Crystal record: RaSnCl3F3 (P1)

RaSnCl3F3 was derived from RaSnF6 (R-3; itself a constructed crystal) by replacing 50% of the F by Cl in an ordered pattern.

How was it computed?
We optimised the atoms and lattice with plane-wave r2SCAN in our DFT code. We then ran the hybrid HSE06 (our DFT code) on the result. For comparison we relaxed it with PBEsol (our DFT code).

Computing times, on virtual CPUs of a shared AMD EPYC server
Method | k-points | One run
r2SCAN (our DFT code) | 5×5×5 | 2.2 min on 1 CPU
PBEsol (our DFT code) | 5×5×5 | 87 s on 1 CPU
r2SCAN+SOC (our DFT code) | 5×5×5 | 2.7 min on 2 CPUs
MVS (VASP) | 5×5×5 | not given
HSE06 (our DFT code) | 3×3×3 | 89 s on 1 CPU
HSEsol (VASP) | 3×3×3 | not given
HSE06+BSE (VASP) | 5×5×5 | not given
One run is the wall time to compute the 8-atom cell from scratch, at fixed geometry with those k-points, plus any analysis of its bands, orbitals and charges, which differs between methods. The time of a method with +BSE in its name includes its semilocal bands and screening, but not the run whose gap it borrows.

An atom moved by 0.8 Å as the cell relaxed, so its bonds may not be those that it was built with. The cell's proportions changed by 41% as it relaxed. Spin-orbit coupling is left out of the properties listed below, though the crystal holds Ra.

Where are the atoms?
data_RaSnCl3F3
_symmetry_space_group_name_H-M 'P1'
_symmetry_Int_Tables_number 1
_cell_length_a 5.902
_cell_length_b 6.002
_cell_length_c 6.108
_cell_angle_alpha 114.61
_cell_angle_beta 90.97
_cell_angle_gamma 93.02
loop_
_atom_site_label
_atom_site_fract_x
_atom_site_fract_y
_atom_site_fract_z
Cl1 0.7365 0.8065 0.4569
Cl2 0.2448 0.1636 0.5132
F1 0.3149 0.743 0.7445
F2 0.6617 0.2365 0.2455
Cl3 0.7474 0.5028 0.825
F3 0.2824 0.4794 0.2396
Sn1 0.4959 0.4938 0.5012
Ra1 0.0165 0.0744 0.9741

What is known of its stability?
At 0 K, r2SCAN finds no imaginary vibration at the zone centre.

What does the calculation predict?
Method | Band gap (eV) | Formation energy (eV/atom) | Volume per atom (Å³) | Mean static permittivity
r2SCAN | 4.13 | −2.556 | 24.53 | 6.7
HSE06 | 5.00 | n/a | n/a | n/a
PBEsol | 3.41 | −2.323 | 24.20 | 7.2

In r2SCAN the gap is indirect; the valence edge is mainly Cl p. The machine-learned potential PET-MAD-S 1.6 has no result, as it relaxes the crystal to another structure. Excitons were added by the Bethe-Salpeter equation (HSE06+BSE, in VASP), on r2SCAN bands moved rigidly to the gap of HSE06. In tests, such excitons' binding energies lay 10 to 90% above those of published calculations. The ions are held still. In a polar crystal their screening weakens the real binding, at times severalfold if it is well under 1 eV. The equation's k-mesh and limited bands can put its refractive index 5% off, or 10% near the absorption edge. HSE06's gap is often 1 to 3 eV too narrow in a wide-gap crystal, and about 1 eV in a thin film, which puts the excitons too low by as much, and an index up to 15% too high. In HSE06+BSE, the lowest direct exciton's binding energy is 1.95 eV, the lowest bright exciton's energy is 3.88 eV and the mean refractive index at 589 nm is 1.74. The binding energy counts from the smallest direct gap, and that exciton is dark or weak.